Relaxed structures from a DFT study of these cases:
- MoO2Cl2 adsorbed on a full inhibitor layer of ethanol (bound by EtOH + OH* → C2H5O* + H2O; 5.9 per nm²) on amorphous HfO2 with 6.7 OH per nm²
- the reaction [C2H5O]* + MoO2Cl2 → Cl* + [C2H5O]MoO2Cl at a full inhibitor layer of ethanol (bound by EtOH + OH* → C2H5O* + H2O; 5.9 per nm²) on amorphous HfO2 with 6.7 OH per nm²
- the reaction MoO2Cl2 → MoO2Cl* + Cl* at a full inhibitor layer of ethanol (bound by EtOH + OH* → C2H5O* + H2O; 5.9 per nm²) on amorphous HfO2 with 6.7 OH per nm²
- the reaction O-H* + MoO2Cl2 → O-MoO2Cl* + HCl at a full inhibitor layer of ethanol (bound by EtOH + OH* → C2H5O* + H2O; 5.9 per nm²) on amorphous HfO2 with 6.7 OH per nm²
- MoO2Cl2 adsorbed on a full inhibitor layer of ethanol (bound by EtOH + OH* → C2H5O* + H2O; 5.9 per nm²), less one molecule per cell, on amorphous HfO2 with 6.7 OH per nm²
- the reaction MoO2Cl2 → MoO2Cl* + Cl* at a full inhibitor layer of ethanol (bound by EtOH + OH* → C2H5O* + H2O; 5.9 per nm²), less one molecule per cell, on amorphous HfO2 with 6.7 OH per nm²
- the reaction [C2H5O]* + MoO2Cl2 → Cl* + [C2H5O]MoO2Cl at a full inhibitor layer of ethanol (bound by EtOH + OH* → C2H5O* + H2O; 5.9 per nm²), less one molecule per cell, on amorphous HfO2 with 6.7 OH per nm²
- the reaction O-H* + MoO2Cl2 → O-MoO2Cl* + HCl at a full inhibitor layer of ethanol (bound by EtOH + OH* → C2H5O* + H2O; 5.9 per nm²), less one molecule per cell, on amorphous HfO2 with 6.7 OH per nm²

They can include metastable forms and reference structures, such as a clean host or a free molecule. Learned potentials proposed many of the starting structures, and made any amorphous part.

A slab (C12Cl2H38Hf28MoO65), relaxed in r2SCAN+rVV10 with the first 49 atoms held:
146
Lattice="11.0452 0 0 -0.3012 10.8186 0 0 0 30" pbc="T T F"
H 3.936 6.808 6
O 4.147 7.473 6.655
H 0.503 1.544 7.021
H 2.618 3.776 7.005
O 1.034 0.885 7.479
O 1.971 3.436 7.627
H 6.892 8.544 7.691
O 1.544 9.102 7.87
O 9.528 8.735 8.066
Hf 3.057 7.979 8.209
H 4.377 10.627 8.22
O 2.018 6.307 8.3
O 4.565 9.685 8.312
O 6.901 8.257 8.61
Hf -0.088 9.996 8.559
O 10.165 4.413 8.75
Hf 2.333 1.742 8.914
O 4.261 1.958 8.916
Hf 1.026 4.792 8.981
H 6.879 6.044 8.958
O 9.872 0.572 9.287
O 6.962 5.309 9.578
O 7.571 2.533 9.751
Hf 8.725 8.243 9.782
O 1.72 0.124 9.932
Hf 5.617 9.168 10.042
O 1.548 3.061 10.13
Hf 8.717 4.309 10.109
O 3.958 7.954 10.117
Hf 5.618 2.347 10.356
O 9.403 6.454 10.389
O 10.53 9.066 10.431
O 5.564 0.263 10.567
Hf 8.797 1.012 10.78
O 7.66 9.826 10.836
O 0.983 5.385 10.872
O 5.046 4.194 10.951
O 6.887 7.56 10.973
O 9.74 2.813 11.216
Hf 6.206 5.764 11.69
O 1.466 8.172 11.661
Hf 0.733 10.249 11.7
Hf -0.152 6.857 11.828
Hf 0.517 3.438 11.92
O 7.726 4.499 11.956
O 4.279 2.079 12.061
O 6.846 1.814 12.203
Hf 3.387 7.977 12.179
O 5.192 9.052 12.168
O 9.964 0.176 12.243
O 0.99 1.498 12.339
O 4.198 6.136 12.38
O 10.269 5.049 12.572
O 2.817 10.2 12.555
Hf 5.148 0.29 12.665
Hf 7.381 8.722 12.737
Hf 4.043 3.952 12.829
O 9.403 8.109 12.774
O 2.058 4.051 13.163
O 6.789 6.873 13.438
O 6.697 10.45 13.543
Hf 7.407 3.139 13.614
O 5.781 4.295 13.659
O 0.457 9.921 13.706
O 0.387 6.866 13.889
Hf 10.743 1.087 13.968
O -0.089 3.182 14.182
O 3.009 8.133 14.248
O 8.815 1.763 14.315
Hf 10.243 5.149 14.546
O 4.455 0.131 14.601
Hf 10.165 8.595 14.706
Hf 2.24 10.115 14.748
O 3.791 2.81 14.788
O 8.259 4.763 14.771
O 7.931 8.679 14.855
O 1.494 1.287 15.044
Hf 1.848 3.366 15.107
H 5.079 6.191 15.077
Hf 7.908 0.133 15.243
O 6.505 1.752 15.216
O 3.242 5.301 15.167
Hf 7.503 6.654 15.288
O 9.616 10.485 15.274
Hf 1.89 6.834 15.356
O 9.524 6.825 15.619
O 0.756 5.049 15.794
O 0.949 8.636 15.826
O 5.557 6.26 15.929
Hf 4.69 1.577 16.018
O 3.137 0.023 16.669
O 6.404 10.117 16.79
H 8.04 4.332 16.898
O 5.389 3.463 17.014
Hf 4.123 5.089 17.031
O 2.59 3.537 17.184
H 6.785 8.39 17.17
O 2.76 6.743 17.265
H 1.413 0.916 17.352
O 7.363 7.615 17.36
H 9.171 8.649 17.544
H 1.205 10.013 17.595
C 2.09 0.115 17.655
Cl 8.79 0.812 17.789
H 6.976 2.421 17.778
H 2.909 8.712 17.825
H 0.824 4.292 17.949
C 7.518 4.42 17.851
C 6.462 3.356 17.961
H 7.112 5.42 17.983
O 5.125 1.028 18.107
H 1.103 2.57 18.246
C 1.581 3.552 18.227
C 8.452 8.121 18.179
H 9.598 6.3 18.315
C 2.732 7.743 18.295
H 0.602 7.922 18.309
Mo 6.16 10.792 18.493
H 8.251 4.248 18.643
O 4.775 5.562 18.788
H 8.021 8.849 18.871
H 6.037 3.325 18.967
C 9.098 7.018 18.967
H 3.562 7.55 18.973
C 1.407 7.713 19.014
C 2.561 0.324 19.077
H 3.057 1.281 19.212
O 5.563 9.407 19.255
H 2.951 10.362 19.399
H 1.231 6.733 19.463
C 2.152 3.882 19.585
H 2.505 4.911 19.628
H 8.364 6.503 19.584
H 9.845 7.46 19.626
H 1.684 0.298 19.73
H 2.989 3.23 19.841
H 5.755 7.069 19.761
H 1.381 8.465 19.806
C 5.418 6.042 19.941
H 6.31 5.427 20.126
H 1.375 3.756 20.342
Cl 7.214 0.967 20.475
H 3.634 6.608 21.036
C 4.529 5.997 21.17
H 4.222 4.976 21.396
H 5.077 6.389 22.029

A slab (C12H38Hf28O63), relaxed in r2SCAN+rVV10 with the first 49 atoms held:
141
Lattice="11.0452 0 0 -0.3012 10.8186 0 0 0 30" pbc="T T F"
H 3.936 6.808 6
O 4.147 7.473 6.655
H 0.503 1.544 7.021
H 2.618 3.776 7.005
O 1.034 0.885 7.479
O 1.971 3.436 7.627
H 6.892 8.544 7.691
O 1.544 9.102 7.87
O 9.528 8.735 8.066
Hf 3.057 7.979 8.209
H 4.377 10.627 8.22
O 2.018 6.307 8.3
O 4.565 9.685 8.312
O 6.901 8.257 8.61
Hf -0.088 9.996 8.559
O 10.165 4.413 8.75
Hf 2.333 1.742 8.914
O 4.261 1.958 8.916
Hf 1.026 4.792 8.981
H 6.879 6.044 8.958
O 9.872 0.572 9.287
O 6.962 5.309 9.578
O 7.571 2.533 9.751
Hf 8.725 8.243 9.782
O 1.72 0.124 9.932
Hf 5.617 9.168 10.042
O 1.548 3.061 10.13
Hf 8.717 4.309 10.109
O 3.958 7.954 10.117
Hf 5.618 2.347 10.356
O 9.403 6.454 10.389
O 10.53 9.066 10.431
O 5.564 0.263 10.567
Hf 8.797 1.012 10.78
O 7.66 9.826 10.836
O 0.983 5.385 10.872
O 5.046 4.194 10.951
O 6.887 7.56 10.973
O 9.74 2.813 11.216
Hf 6.206 5.764 11.69
O 1.466 8.172 11.661
Hf 0.733 10.249 11.7
Hf -0.152 6.857 11.828
Hf 0.517 3.438 11.92
O 7.726 4.499 11.956
O 4.279 2.079 12.061
O 6.846 1.814 12.203
Hf 3.387 7.977 12.179
O 5.192 9.052 12.168
O 9.969 0.183 12.261
O 4.179 6.125 12.35
O 1.006 1.493 12.359
Hf 5.161 0.301 12.632
O 10.275 5.042 12.587
O 2.783 10.184 12.552
Hf 4.041 3.956 12.822
O 9.41 8.108 12.806
Hf 7.379 8.678 12.751
O 2.068 4.033 13.152
O 6.766 6.879 13.471
O 6.714 10.46 13.469
Hf 7.462 3.161 13.59
O 5.797 4.329 13.632
O 0.443 9.914 13.732
O 0.398 6.863 13.908
Hf 10.776 1.071 13.993
O -0.062 3.156 14.186
O 3.013 8.106 14.249
O 8.848 1.759 14.297
O 4.469 0.041 14.53
Hf 10.235 5.145 14.568
Hf 10.154 8.615 14.747
O 3.839 2.773 14.797
Hf 2.249 10.072 14.755
O 8.288 4.71 14.855
O 7.909 8.75 14.872
O 6.503 1.876 14.986
H 5.679 5.062 15.004
Hf 7.874 0.161 15.128
O 1.53 1.233 15.11
Hf 1.872 3.33 15.099
O 3.241 5.232 15.171
Hf 7.485 6.68 15.41
Hf 1.916 6.783 15.351
O 9.597 10.528 15.38
O 9.518 6.842 15.61
O 0.759 5.009 15.796
Hf 4.812 1.459 15.929
O 5.802 5.513 15.907
O 0.994 8.626 15.856
O 6.467 0.037 16.686
O 3.088 10.768 16.688
Hf 4.166 4.898 17.002
H 5.933 9.983 17.027
H 7.293 2.773 17.149
O 2.572 3.434 17.161
O 5.245 3.01 17.331
O 2.749 6.533 17.287
O 7.203 7.43 17.257
H 8.499 9.042 17.293
C 2.613 0.053 17.878
H 2.041 0.985 17.855
C 6.567 3.114 17.896
H 1.584 10.054 17.892
H 0.897 2.616 18.04
H 0.956 4.378 18.022
H 0.305 7.431 17.989
C 8.103 8.254 17.956
H 6.774 4.167 18.092
C 1.559 3.481 18.18
H 2.642 8.351 18.21
H 8.975 7.666 18.278
C 2.414 7.31 18.44
O 4.809 5.427 18.752
C 0.956 7.171 18.825
H 6.572 9.464 18.912
H 6.558 1.24 18.965
C 3.513 0.014 19.097
H 4.196 0.867 19.101
H 3.814 9.92 19.109
C 6.672 2.305 19.169
H 0.723 6.157 19.154
C 7.485 8.924 19.171
H 3.053 6.996 19.263
H 7.651 2.46 19.63
C 2.155 3.464 19.57
H 7.338 5.851 19.596
H 5.265 7.229 19.603
H 8.189 9.647 19.592
H 2.776 2.581 19.722
H 2.777 4.347 19.738
H 0.732 7.853 19.65
H 5.904 2.615 19.88
C 5.223 6.164 19.864
H 7.239 8.199 19.945
H 2.925 0.049 20.017
H 1.355 3.46 20.313
C 6.58 5.711 20.37
H 6.554 4.659 20.654
H 4.481 6.052 20.669
H 6.868 6.293 21.248

A slab (C12Cl2H38Hf28MoO65), relaxed in r2SCAN+rVV10 with the first 49 atoms held:
146
Lattice="11.0452 0 0 -0.3012 10.8186 0 0 0 30" pbc="T T F"
H 3.936 6.808 6
O 4.147 7.473 6.655
H 0.503 1.544 7.021
H 2.618 3.776 7.005
O 1.034 0.885 7.479
O 1.971 3.436 7.627
H 6.892 8.544 7.691
O 1.544 9.102 7.87
O 9.528 8.735 8.066
Hf 3.057 7.979 8.209
H 4.377 10.627 8.22
O 2.018 6.307 8.3
O 4.565 9.685 8.312
O 6.901 8.257 8.61
Hf -0.088 9.996 8.559
O 10.165 4.413 8.75
Hf 2.333 1.742 8.914
O 4.261 1.958 8.916
Hf 1.026 4.792 8.981
H 6.879 6.044 8.958
O 9.872 0.572 9.287
O 6.962 5.309 9.578
O 7.571 2.533 9.751
Hf 8.725 8.243 9.782
O 1.72 0.124 9.932
Hf 5.617 9.168 10.042
O 1.548 3.061 10.13
Hf 8.717 4.309 10.109
O 3.958 7.954 10.117
Hf 5.618 2.347 10.356
O 9.403 6.454 10.389
O 10.53 9.066 10.431
O 5.564 0.263 10.567
Hf 8.797 1.012 10.78
O 7.66 9.826 10.836
O 0.983 5.385 10.872
O 5.046 4.194 10.951
O 6.887 7.56 10.973
O 9.74 2.813 11.216
Hf 6.206 5.764 11.69
O 1.466 8.172 11.661
Hf 0.733 10.249 11.7
Hf -0.152 6.857 11.828
Hf 0.517 3.438 11.92
O 7.726 4.499 11.956
O 4.279 2.079 12.061
O 6.846 1.814 12.203
Hf 3.387 7.977 12.179
O 5.192 9.052 12.168
O 9.936 0.198 12.272
O 0.991 1.492 12.358
O 4.191 6.133 12.361
O 2.773 10.174 12.535
Hf 5.189 0.313 12.649
O 10.258 5.046 12.56
Hf 4.029 3.958 12.822
O 9.392 8.127 12.806
Hf 7.378 8.698 12.771
O 2.049 4.076 13.151
O 6.802 6.855 13.483
Hf 7.44 3.133 13.606
O 5.793 4.336 13.631
O 6.712 10.444 13.575
O 0.431 9.916 13.72
O 0.407 6.851 13.887
Hf 10.733 1.071 13.994
O 10.948 3.161 14.153
O 3.005 8.114 14.253
O 8.809 1.754 14.423
O 4.41 0.083 14.502
Hf 10.234 5.145 14.531
O 3.789 2.825 14.73
Hf 10.154 8.618 14.74
Hf 2.233 10.067 14.731
O 8.268 4.728 14.83
O 6.424 1.914 14.954
O 7.884 8.686 14.952
O 1.487 1.257 15.1
Hf 1.838 3.332 15.081
H 5.711 4.952 15.053
O 3.247 5.269 15.199
Hf 7.837 0.156 15.286
O 9.584 10.501 15.329
Hf 7.467 6.618 15.365
Hf 1.903 6.789 15.356
O 9.502 6.826 15.529
O 0.737 5.012 15.786
O 0.967 8.617 15.843
Hf 4.717 1.505 15.912
O 5.84 5.416 15.956
O 6.229 0.224 16.679
O 3.015 10.788 16.652
Hf 4.126 4.915 17.029
O 2.548 3.431 17.138
H 5.668 10.214 17.106
H 7.205 2.792 17.207
Cl 5.806 8.101 17.196
O 2.71 6.549 17.304
O 5.155 3.012 17.362
H 8.757 4.738 17.507
O 8.023 10.038 17.479
O 8.039 6.635 17.707
C 2.519 0.054 17.83
H 1.965 0.997 17.821
H 9.994 5.968 17.802
H 1.47 10.076 17.804
H 0.738 2.779 17.889
C 6.461 3.089 17.957
H 1.079 4.494 18.113
C 8.999 5.627 18.098
H 1.905 8.238 18.109
C 1.527 3.498 18.152
H 6.651 4.134 18.209
Mo 7.971 8.538 18.325
C 2.533 7.408 18.434
H 3.511 7.809 18.701
Cl 10.224 8.423 18.716
O 4.73 5.422 18.81
H 6.469 1.169 18.948
H 3.714 9.87 19.014
H 4.065 0.812 19.137
C 3.097 10.769 19.06
C 6.557 2.227 19.195
H 0.92 6.321 19.374
C 2.073 3.198 19.53
H 2.341 2.151 19.642
C 8.94 5.312 19.574
C 1.906 6.715 19.621
H 7.524 2.378 19.682
H 2.962 3.799 19.727
H 6.29 6.372 19.704
H 9.701 4.562 19.806
H 5.77 2.492 19.903
H 7.969 4.911 19.864
C 5.252 6.098 19.917
O 7.365 8.807 19.868
H 2.534 5.902 19.979
H 2.494 10.723 19.97
H 4.714 7.041 20.084
H 9.149 6.196 20.181
H 1.321 3.445 20.285
H 1.778 7.437 20.433
H 5.769 4.337 21.063
C 5.2 5.26 21.18
H 4.172 4.996 21.439
H 5.626 5.822 22.014

A slab (C10ClH33Hf28O62), relaxed in r2SCAN+rVV10 with the first 49 atoms held:
134
Lattice="11.0452 0 0 -0.3012 10.8186 0 0 0 30" pbc="T T F"
H 3.936 6.808 6
O 4.147 7.473 6.655
H 0.503 1.544 7.021
H 2.618 3.776 7.005
O 1.034 0.885 7.479
O 1.971 3.436 7.627
H 6.892 8.544 7.691
O 1.544 9.102 7.87
O 9.528 8.735 8.066
Hf 3.057 7.979 8.209
H 4.377 10.627 8.22
O 2.018 6.307 8.3
O 4.565 9.685 8.312
O 6.901 8.257 8.61
Hf -0.088 9.996 8.559
O 10.165 4.413 8.75
Hf 2.333 1.742 8.914
O 4.261 1.958 8.916
Hf 1.026 4.792 8.981
H 6.879 6.044 8.958
O 9.872 0.572 9.287
O 6.962 5.309 9.578
O 7.571 2.533 9.751
Hf 8.725 8.243 9.782
O 1.72 0.124 9.932
Hf 5.617 9.168 10.042
O 1.548 3.061 10.13
Hf 8.717 4.309 10.109
O 3.958 7.954 10.117
Hf 5.618 2.347 10.356
O 9.403 6.454 10.389
O 10.53 9.066 10.431
O 5.564 0.263 10.567
Hf 8.797 1.012 10.78
O 7.66 9.826 10.836
O 0.983 5.385 10.872
O 5.046 4.194 10.951
O 6.887 7.56 10.973
O 9.74 2.813 11.216
Hf 6.206 5.764 11.69
O 1.466 8.172 11.661
Hf 0.733 10.249 11.7
Hf -0.152 6.857 11.828
Hf 0.517 3.438 11.92
O 7.726 4.499 11.956
O 4.279 2.079 12.061
O 6.846 1.814 12.203
Hf 3.387 7.977 12.179
O 5.192 9.052 12.168
O 9.958 0.182 12.268
O 0.995 1.492 12.358
O 4.187 6.127 12.354
Hf 5.156 0.3 12.64
O 10.279 5.042 12.59
O 2.783 10.191 12.552
Hf 7.391 8.702 12.739
Hf 4.042 3.953 12.83
O 9.412 8.109 12.799
O 2.069 4.022 13.151
O 6.784 6.876 13.47
O 6.713 10.466 13.47
Hf 7.466 3.149 13.587
O 5.802 4.323 13.633
O 0.442 9.914 13.733
O 0.389 6.87 13.912
Hf 10.776 1.072 14
O -0.063 3.163 14.2
O 3.013 8.11 14.24
O 8.85 1.76 14.316
O 4.475 0.025 14.542
Hf 10.239 5.154 14.571
O 3.839 2.758 14.813
O 8.276 4.737 14.829
Hf 10.157 8.614 14.754
O 7.916 8.752 14.845
Hf 2.246 10.081 14.764
O 6.498 1.87 14.966
H 5.719 4.995 15.003
Hf 7.877 0.156 15.143
O 1.527 1.235 15.103
Hf 1.878 3.337 15.109
O 3.244 5.214 15.152
Hf 1.935 6.786 15.347
Hf 7.467 6.682 15.352
O 9.597 10.522 15.389
O 9.487 6.844 15.614
O 0.767 5.033 15.796
Hf 4.828 1.446 15.944
O 5.833 5.474 15.899
O 0.999 8.621 15.858
O 6.506 0.092 16.725
O 3.061 10.801 16.693
Hf 4.179 4.898 17.001
O 2.555 3.479 17.175
O 2.876 6.605 17.232
H 6.086 10.05 17.158
H 7.297 2.696 17.252
O 5.254 3.008 17.324
Cl 6.846 7.771 17.506
H 1.988 1.037 17.814
C 2.568 0.112 17.872
H 0.771 2.788 17.947
C 6.556 3.14 17.926
H 2.824 8.54 17.863
H 1.546 10.106 17.899
H 6.795 4.203 18.009
H 1.006 4.533 18.044
C 1.511 3.571 18.165
C 2.783 7.546 18.305
H 0.634 7.47 18.44
O 4.775 5.364 18.786
H 3.659 7.42 18.941
C 3.456 0.109 19.1
H 4.115 0.981 19.102
C 1.505 7.361 19.09
H 3.779 10.033 19.128
H 6.44 1.404 19.2
C 6.591 2.482 19.285
C 2.045 3.417 19.568
H 1.476 6.375 19.558
H 2.511 2.445 19.718
H 7.561 2.652 19.758
H 2.786 4.188 19.777
H 5.57 6.946 19.812
H 5.814 2.901 19.927
C 5.414 5.867 19.924
H 1.438 8.115 19.879
H 2.857 0.14 20.014
H 6.416 5.421 19.997
H 1.226 3.524 20.284
H 3.638 6.039 21.144
C 4.629 5.582 21.191
H 4.503 4.509 21.346
H 5.154 5.993 22.055

A slab (C12Cl2H38Hf28MoO65), relaxed in r2SCAN+rVV10 with the first 49 atoms held:
146
Lattice="11.0452 0 0 -0.3012 10.8186 0 0 0 30" pbc="T T F"
H 3.936 6.808 6
O 4.147 7.473 6.655
H 0.503 1.544 7.021
H 2.618 3.776 7.005
O 1.034 0.885 7.479
O 1.971 3.436 7.627
H 6.892 8.544 7.691
O 1.544 9.102 7.87
O 9.528 8.735 8.066
Hf 3.057 7.979 8.209
H 4.377 10.627 8.22
O 2.018 6.307 8.3
O 4.565 9.685 8.312
O 6.901 8.257 8.61
Hf -0.088 9.996 8.559
O 10.165 4.413 8.75
Hf 2.333 1.742 8.914
O 4.261 1.958 8.916
Hf 1.026 4.792 8.981
H 6.879 6.044 8.958
O 9.872 0.572 9.287
O 6.962 5.309 9.578
O 7.571 2.533 9.751
Hf 8.725 8.243 9.782
O 1.72 0.124 9.932
Hf 5.617 9.168 10.042
O 1.548 3.061 10.13
Hf 8.717 4.309 10.109
O 3.958 7.954 10.117
Hf 5.618 2.347 10.356
O 9.403 6.454 10.389
O 10.53 9.066 10.431
O 5.564 0.263 10.567
Hf 8.797 1.012 10.78
O 7.66 9.826 10.836
O 0.983 5.385 10.872
O 5.046 4.194 10.951
O 6.887 7.56 10.973
O 9.74 2.813 11.216
Hf 6.206 5.764 11.69
O 1.466 8.172 11.661
Hf 0.733 10.249 11.7
Hf -0.152 6.857 11.828
Hf 0.517 3.438 11.92
O 7.726 4.499 11.956
O 4.279 2.079 12.061
O 6.846 1.814 12.203
Hf 3.387 7.977 12.179
O 5.192 9.052 12.168
O 9.958 0.188 12.265
O 0.997 1.493 12.349
O 4.182 6.128 12.355
O 10.266 5.04 12.57
O 2.788 10.198 12.565
Hf 5.165 0.304 12.655
Hf 4.037 3.952 12.822
O 9.401 8.119 12.801
Hf 7.386 8.688 12.753
O 2.066 4.032 13.159
O 6.785 6.858 13.473
O 6.721 10.454 13.489
Hf 7.457 3.146 13.581
O 5.796 4.327 13.616
O 0.441 9.917 13.73
O 0.387 6.862 13.89
Hf 10.773 1.076 13.991
O -0.069 3.163 14.185
O 3.008 8.112 14.239
O 8.842 1.766 14.332
Hf 10.23 5.152 14.545
O 4.478 0.01 14.571
O 3.839 2.78 14.825
O 8.265 4.736 14.821
Hf 10.149 8.618 14.756
Hf 2.247 10.084 14.766
O 6.452 1.877 14.901
O 7.908 8.729 14.903
H 5.711 4.913 15.011
O 1.528 1.243 15.082
Hf 1.874 3.341 15.116
Hf 7.878 0.172 15.159
O 3.24 5.22 15.178
Hf 1.92 6.78 15.329
Hf 7.446 6.641 15.365
O 9.591 10.53 15.37
O 9.482 6.837 15.564
O 0.748 5.032 15.775
O 0.977 8.609 15.842
O 5.839 5.365 15.917
Hf 4.824 1.459 15.952
O 3.304 0.027 16.738
O 6.568 0.303 16.779
Cl 5.662 8.133 16.856
Hf 4.158 4.913 17.025
O 2.506 3.511 17.204
O 2.783 6.58 17.242
O 5.151 3.004 17.388
H 6.109 10.42 17.423
H 7.558 4.408 17.46
H 1.181 10.285 17.513
H 10.005 5.021 17.618
O 7.722 6.44 17.617
C 2.286 0.172 17.748
H 1.858 1.173 17.673
H 2.523 8.532 17.757
H 0.617 3.002 17.859
H 1.044 4.698 18.037
C 1.43 3.686 18.142
O 8.654 9.076 18.138
C 7.936 5.128 18.19
C 2.588 7.569 18.258
H 0.454 7.32 18.39
H 4.914 1.268 18.488
H 7.336 1.955 18.549
C 9.388 4.906 18.509
C 5.217 2.317 18.644
Mo 7.43 8.051 18.687
H 9.515 3.89 18.893
O 4.672 5.348 18.868
H 3.47 7.59 18.895
C 1.327 7.31 19.049
H 7.309 5.065 19.076
H 3.047 9.82 19.243
C 2.463 10.733 19.168
C 6.594 2.307 19.266
H 4.48 2.748 19.325
H 9.738 5.607 19.269
H 3.373 0.722 19.567
H 6.87 3.292 19.628
C 1.842 3.427 19.572
H 1.369 6.347 19.563
H 2.156 2.397 19.729
Cl 5.928 9.54 19.699
H 1.188 8.089 19.801
H 1.588 10.635 19.816
H 2.659 4.091 19.862
H 6.597 1.622 20.117
O 7.947 7.314 20.118
H 0.993 3.629 20.231
C 4.616 5.905 20.156
H 5.063 6.909 20.151
H 3.568 6.043 20.455
H 6.393 5.006 21.016
H 4.914 4.047 21.227
C 5.319 5.061 21.201
H 5.18 5.512 22.186

A slab (C10ClH33Hf28O62), relaxed in r2SCAN+rVV10 with the first 49 atoms held:
134
Lattice="11.0452 0 0 -0.3012 10.8186 0 0 0 30" pbc="T T F"
H 3.936 6.808 6
O 4.147 7.473 6.655
H 0.503 1.544 7.021
H 2.618 3.776 7.005
O 1.034 0.885 7.479
O 1.971 3.436 7.627
H 6.892 8.544 7.691
O 1.544 9.102 7.87
O 9.528 8.735 8.066
Hf 3.057 7.979 8.209
H 4.377 10.627 8.22
O 2.018 6.307 8.3
O 4.565 9.685 8.312
O 6.901 8.257 8.61
Hf -0.088 9.996 8.559
O 10.165 4.413 8.75
Hf 2.333 1.742 8.914
O 4.261 1.958 8.916
Hf 1.026 4.792 8.981
H 6.879 6.044 8.958
O 9.872 0.572 9.287
O 6.962 5.309 9.578
O 7.571 2.533 9.751
Hf 8.725 8.243 9.782
O 1.72 0.124 9.932
Hf 5.617 9.168 10.042
O 1.548 3.061 10.13
Hf 8.717 4.309 10.109
O 3.958 7.954 10.117
Hf 5.618 2.347 10.356
O 9.403 6.454 10.389
O 10.53 9.066 10.431
O 5.564 0.263 10.567
Hf 8.797 1.012 10.78
O 7.66 9.826 10.836
O 0.983 5.385 10.872
O 5.046 4.194 10.951
O 6.887 7.56 10.973
O 9.74 2.813 11.216
Hf 6.206 5.764 11.69
O 1.466 8.172 11.661
Hf 0.733 10.249 11.7
Hf -0.152 6.857 11.828
Hf 0.517 3.438 11.92
O 7.726 4.499 11.956
O 4.279 2.079 12.061
O 6.846 1.814 12.203
Hf 3.387 7.977 12.179
O 5.192 9.052 12.168
O 9.96 0.182 12.265
O 0.995 1.493 12.356
O 4.186 6.125 12.358
O 2.783 10.191 12.548
Hf 5.155 0.298 12.637
O 10.279 5.041 12.587
Hf 7.39 8.699 12.741
Hf 4.042 3.954 12.83
O 9.41 8.108 12.799
O 2.071 4.012 13.155
O 6.779 6.874 13.472
O 6.714 10.467 13.467
Hf 7.47 3.148 13.586
O 5.802 4.316 13.634
O 0.442 9.914 13.732
O 0.386 6.872 13.907
Hf 10.781 1.075 13.999
O -0.06 3.166 14.207
O 3.015 8.111 14.235
O 8.857 1.761 14.306
O 4.473 0.024 14.537
Hf 10.239 5.158 14.568
O 8.275 4.741 14.819
Hf 10.16 8.613 14.756
O 7.912 8.749 14.848
Hf 2.244 10.086 14.763
O 3.85 2.767 14.857
O 6.517 1.874 14.984
H 5.719 4.982 15.008
Hf 7.885 0.152 15.137
O 1.532 1.235 15.099
Hf 1.877 3.345 15.125
O 3.238 5.201 15.154
Hf 1.941 6.784 15.34
Hf 7.465 6.677 15.352
O 9.601 10.521 15.388
O 9.483 6.844 15.613
O 0.761 5.046 15.796
Hf 4.844 1.433 15.946
O 5.835 5.459 15.905
O 0.996 8.619 15.854
O 6.51 0.044 16.704
O 3.058 10.806 16.693
Hf 4.183 4.881 17.007
H 7.825 3.192 17.074
H 6.1 9.992 17.121
O 2.502 3.526 17.196
O 2.919 6.631 17.199
O 5.153 2.944 17.399
Cl 6.848 7.748 17.525
H 2.772 8.595 17.725
H 2.005 1.096 17.788
C 2.558 0.155 17.864
H 1.515 10.17 17.898
H 0.719 2.883 18.007
H 7.297 4.571 18.047
C 7.455 3.491 18.057
H 0.999 4.622 18.096
C 1.484 3.648 18.204
C 2.862 7.63 18.221
C 6.176 2.759 18.399
H 6.377 1.687 18.483
H 0.75 7.429 18.583
H 8.217 3.261 18.806
O 4.736 5.328 18.813
H 3.808 7.621 18.758
C 3.434 0.145 19.101
H 4.111 1.003 19.104
C 1.688 7.4 19.144
H 3.738 10.057 19.143
H 5.772 3.106 19.35
C 2.04 3.474 19.599
H 1.767 6.432 19.643
H 2.494 2.494 19.73
H 2.8 4.23 19.808
H 5.54 6.907 19.827
H 1.651 8.178 19.91
H 2.826 0.197 20.008
C 4.995 5.978 20.027
H 1.234 3.583 20.329
H 6.77 4.861 20.547
H 4.044 6.248 20.507
C 5.805 5.122 20.983
H 5.276 4.202 21.238
H 5.988 5.677 21.906
